Relaxed structures: I4/mcm TlSe(100) on I4/mmm Ba2ZnN2(110)

2 cells of TlSe(100) on 3 of Ba2ZnN2(110), with [001] along [1-1-1]; the film is strained by +1.0% and −0.7% in the plane and +0.2% along its normal. The learned potential PET-MAD placed the film on the substrate, for up to three pairs of terminations. DFT then relaxed up to 6 Å on each side of the interface, with the rest of the substrate held and the rest of the film rigid, and the same atoms of each slab alone.

The interface (48 Ba, 48 N, 48 Se, 48 Tl and 24 Zn atoms), relaxed in r2SCAN+rVV10:
216
Lattice="2.9315 6.4571 0 -14.6575 6.4571 0 0 0 60.48" pbc="T T F"
Ba 0 2.092 7.132
Ba -8.793 4.366 7.132
Ba -2.93 4.366 7.132
Ba -8.794 8.55 7.132
Ba -2.931 8.55 7.132
Ba -11.725 10.823 7.132
Zn -11.736 6.453 7.159
Zn -5.873 6.453 7.159
Zn -0.01 6.453 7.159
N -2.936 1.811 7.272
N -5.887 4.637 7.275
N -0.024 4.637 7.275
N -11.731 8.268 7.272
N -5.868 8.268 7.272
N -8.818 11.094 7.275
N -0.006 1.819 9.949
N -8.805 4.638 9.95
N -2.942 4.638 9.95
N -8.801 8.277 9.949
N -2.938 8.276 9.949
N -11.737 11.095 9.95
Ba -2.933 2.002 10.044
Ba -5.866 4.459 10.046
Ba -0.003 4.459 10.046
Zn -8.8 6.457 9.955
Zn -2.937 6.457 9.955
Zn 2.926 6.457 9.955
Ba -11.727 8.46 10.044
Ba -5.864 8.46 10.044
Ba -8.797 10.916 10.046
N -2.931 1.824 12.963
Ba 0 2.006 12.963
Ba -8.794 4.451 12.963
Ba -2.932 4.451 12.963
N -5.863 4.633 12.963
N 0 4.633 12.963
Zn -11.726 6.457 12.963
Zn -5.863 6.457 12.963
Zn 0 6.457 12.963
N -11.726 8.281 12.963
N -5.863 8.281 12.963
Ba -8.794 8.463 12.963
Ba -2.932 8.463 12.963
Ba -11.726 10.908 12.963
N -8.794 11.09 12.963
Zn 0 0 15.894
N 0 1.824 15.894
Ba -2.932 2.006 15.894
Ba -5.863 4.451 15.894
Ba 0 4.451 15.894
N -8.794 4.633 15.894
N -2.932 4.633 15.894
Zn -8.794 6.457 15.894
Zn -2.932 6.457 15.894
N -8.794 8.281 15.894
N -2.932 8.281 15.894
Ba -11.726 8.463 15.894
Ba -5.863 8.463 15.894
Ba -8.794 10.908 15.894
N -11.726 11.09 15.894
N -2.931 1.824 18.826
Ba 0 2.006 18.826
Ba -8.794 4.451 18.826
Ba -2.932 4.451 18.826
N -5.863 4.633 18.826
N 0 4.633 18.826
Zn -11.726 6.457 18.826
Zn -5.863 6.457 18.826
Zn 0 6.457 18.826
N -11.726 8.281 18.826
N -5.863 8.281 18.826
Ba -8.794 8.463 18.826
Ba -2.932 8.463 18.826
Ba -11.726 10.908 18.826
N -8.794 11.09 18.826
Zn 0 0 21.757
N 0 1.824 21.757
Ba -2.932 2.006 21.757
Ba -5.863 4.451 21.757
Ba 0 4.451 21.757
N -8.794 4.633 21.757
N -2.932 4.633 21.757
Zn -8.794 6.457 21.757
Zn -2.932 6.457 21.757
N -8.794 8.281 21.757
N -2.932 8.281 21.757
Ba -11.726 8.463 21.757
Ba -5.863 8.463 21.757
Ba -8.794 10.908 21.757
N -11.726 11.09 21.757
Ba -8.796 4.421 24.663
Ba -2.953 4.443 24.695
N -5.844 4.616 24.689
N -0.011 4.601 24.734
Zn -11.741 6.44 24.722
Zn -5.863 6.434 24.704
N -5.873 8.242 24.686
Ba -8.747 8.432 24.688
Ba -2.966 8.43 24.728
Ba -11.722 10.88 24.655
N -8.793 11.083 24.667
N -2.885 1.78 24.8
Ba -0.009 1.993 24.766
Zn 0.011 6.426 24.755
N -11.778 8.252 24.8
N -8.757 4.763 27.291
N -2.886 4.757 27.415
N -8.8 8.384 27.424
N -11.662 11.055 27.368
Zn -8.755 6.559 27.518
N -3.007 8.391 27.477
Ba -5.921 4.506 27.575
Ba -0.085 4.581 27.649
Zn 2.883 6.358 27.596
Zn -2.964 6.567 27.604
Ba -8.742 10.934 27.581
N -0.125 1.758 27.669
Ba -3.087 2.204 27.744
Ba -11.556 8.551 27.654
Ba -5.868 8.619 27.845
Se 0.47 2.055 29.482
Se -0.179 6.635 30.285
Se -6.032 6.128 30.41
Se -7.3 10.293 30.451
Tl -1.22 1.411 31.68
Tl 1.081 4.221 31.693
Tl -8.168 5.025 31.676
Tl -2.826 6.38 31.769
Tl -4.497 3.295 31.876
Tl -12.001 6.724 31.911
Tl -10.193 9.788 31.921
Tl -6.628 8.202 32.056
Se -1.589 3.67 33.048
Se -8.8 7.164 33.227
Se -4.514 9.322 33.206
Se -11.705 12.556 33.237
Se -8.32 10.824 34.209
Se -5.081 5.479 34.275
Se -0.998 7.567 34.262
Se -12.377 8.749 34.271
Tl -0.816 1.707 35.731
Tl -8.144 4.935 35.731
Tl -3.018 6.537 35.707
Tl -10.346 9.766 35.707
Tl -4.489 3.312 35.789
Tl 0.65 4.937 35.764
Tl -11.817 6.54 35.789
Tl -6.679 8.165 35.764
Se -2.451 4.368 37.201
Se -9.78 7.597 37.201
Se -3.591 8.707 37.202
Se -10.92 11.935 37.202
Se 1.215 2.758 38.321
Se -6.114 5.987 38.321
Se 0.075 7.094 38.324
Se -7.253 10.323 38.324
Tl -0.819 1.694 39.736
Tl -8.148 4.923 39.736
Tl -4.481 3.322 39.793
Tl 0.642 4.926 39.818
Tl -3.014 6.55 39.761
Tl -11.809 6.551 39.793
Tl -6.687 8.154 39.818
Tl -10.343 9.778 39.761
Se -1.392 3.864 41.231
Se 2.679 5.982 41.231
Se -8.721 7.092 41.231
Se -4.65 9.211 41.231
Se -5.055 5.48 42.353
Se -0.984 7.601 42.35
Se -12.383 8.708 42.353
Se -8.312 10.83 42.35
Tl -0.816 1.707 43.79
Tl -4.489 3.312 43.848
Tl -8.144 4.935 43.79
Tl 0.65 4.937 43.822
Tl -11.817 6.54 43.848
Tl -3.018 6.537 43.766
Tl -6.679 8.165 43.822
Tl -10.346 9.766 43.766
Se -2.451 4.368 45.26
Se -9.78 7.597 45.26
Se -3.591 8.707 45.261
Se -10.92 11.935 45.261
Se 1.215 2.758 46.38
Se -6.114 5.987 46.38
Se 0.075 7.094 46.383
Se -7.253 10.323 46.383
Tl -0.819 1.694 47.795
Tl -8.148 4.923 47.795
Tl -3.014 6.55 47.82
Tl -10.343 9.778 47.82
Tl -4.481 3.322 47.852
Tl 0.642 4.926 47.877
Tl -11.809 6.551 47.852
Tl -6.687 8.154 47.877
Se -1.401 3.877 49.274
Se 2.686 5.968 49.277
Se -8.729 7.106 49.274
Se -4.643 9.196 49.277
Se -5.065 5.51 50.471
Se -0.977 7.577 50.478
Se -12.393 8.738 50.471
Se -8.306 10.806 50.478
Tl -0.823 1.721 51.711
Tl -8.151 4.95 51.711
Tl 0.658 4.944 51.746
Tl -6.671 8.172 51.746
Tl -4.493 3.318 51.995
Tl -11.822 6.547 51.995
Tl -3.018 6.535 51.954
Tl -10.346 9.764 51.954
Se -2.397 4.323 53.275
Se -9.726 7.551 53.275
Se -3.649 8.75 53.265
Se -10.978 11.979 53.265

The strained slab of I4/mcm TlSe(100) alone (48 Se and 48 Tl atoms), relaxed in r2SCAN+rVV10:
96
Lattice="2.9315 6.4571 0 -14.6575 6.4571 0 0 0 38.4" pbc="T T F"
Se 1.211 2.674 7.732
Se -6.126 5.911 7.731
Se 0.022 7.091 7.738
Se -7.316 10.325 7.741
Tl -0.902 1.733 9.068
Tl 0.715 4.891 9.092
Tl -8.236 4.965 9.066
Tl -6.619 8.126 9.095
Tl -4.559 3.555 9.286
Tl -2.789 6.654 9.257
Tl -11.889 6.765 9.289
Tl -10.129 9.869 9.259
Se -1.404 3.942 10.569
Se 2.711 5.988 10.566
Se -8.734 7.171 10.573
Se -4.618 9.221 10.565
Se -5.097 5.483 11.737
Se -0.989 7.561 11.729
Se -12.425 8.712 11.736
Se -8.318 10.79 11.73
Tl -3.037 6.52 13.132
Tl -10.366 9.748 13.132
Tl -0.835 1.69 13.156
Tl -4.508 3.294 13.214
Tl -8.164 4.918 13.156
Tl 0.63 4.92 13.188
Tl -11.837 6.523 13.214
Tl -6.699 8.148 13.188
Se -2.471 4.351 14.626
Se -9.8 7.58 14.626
Se -3.61 8.689 14.627
Se -10.939 11.918 14.627
Se 1.196 2.741 15.745
Se -6.133 5.97 15.745
Se 0.056 7.077 15.748
Se -7.273 10.306 15.748
Tl -0.839 1.677 17.161
Tl -4.5 3.305 17.218
Tl -8.167 4.906 17.161
Tl 0.622 4.909 17.243
Tl -11.829 6.534 17.218
Tl -3.034 6.533 17.186
Tl -6.707 8.137 17.243
Tl -10.362 9.761 17.186
Se -1.412 3.847 18.656
Se 2.659 5.965 18.655
Se -8.741 7.075 18.656
Se -4.669 9.194 18.655
Se -5.074 5.463 19.778
Se -1.003 7.584 19.775
Se -12.403 8.691 19.778
Se -8.332 10.813 19.775
Tl -0.835 1.69 21.215
Tl -8.164 4.918 21.215
Tl 0.63 4.92 21.247
Tl -3.037 6.52 21.19
Tl -6.699 8.148 21.247
Tl -10.366 9.748 21.19
Tl -4.508 3.294 21.272
Tl -11.837 6.523 21.272
Se -2.471 4.351 22.685
Se -9.8 7.58 22.685
Se -3.61 8.689 22.686
Se -10.939 11.918 22.686
Se 1.196 2.741 23.804
Se -6.133 5.97 23.804
Se 0.056 7.077 23.807
Se -7.273 10.306 23.807
Tl -0.839 1.677 25.22
Tl -8.167 4.906 25.22
Tl -3.034 6.533 25.244
Tl -10.362 9.761 25.244
Tl -4.5 3.305 25.276
Tl 0.622 4.909 25.302
Tl -11.829 6.534 25.276
Tl -6.707 8.137 25.302
Se -1.42 3.86 26.699
Se 2.666 5.95 26.702
Se -8.749 7.089 26.699
Se -4.662 9.179 26.702
Se -5.084 5.492 27.896
Se -0.997 7.56 27.902
Se -12.413 8.721 27.896
Se -8.325 10.789 27.902
Tl -0.842 1.704 29.136
Tl -8.171 4.933 29.136
Tl 0.639 4.926 29.171
Tl -6.69 8.155 29.171
Tl -4.513 3.301 29.42
Tl -11.842 6.529 29.42
Tl -3.037 6.518 29.379
Tl -10.366 9.747 29.379
Se -2.417 4.305 30.7
Se -9.745 7.534 30.7
Se -3.669 8.733 30.69
Se -10.998 11.962 30.69
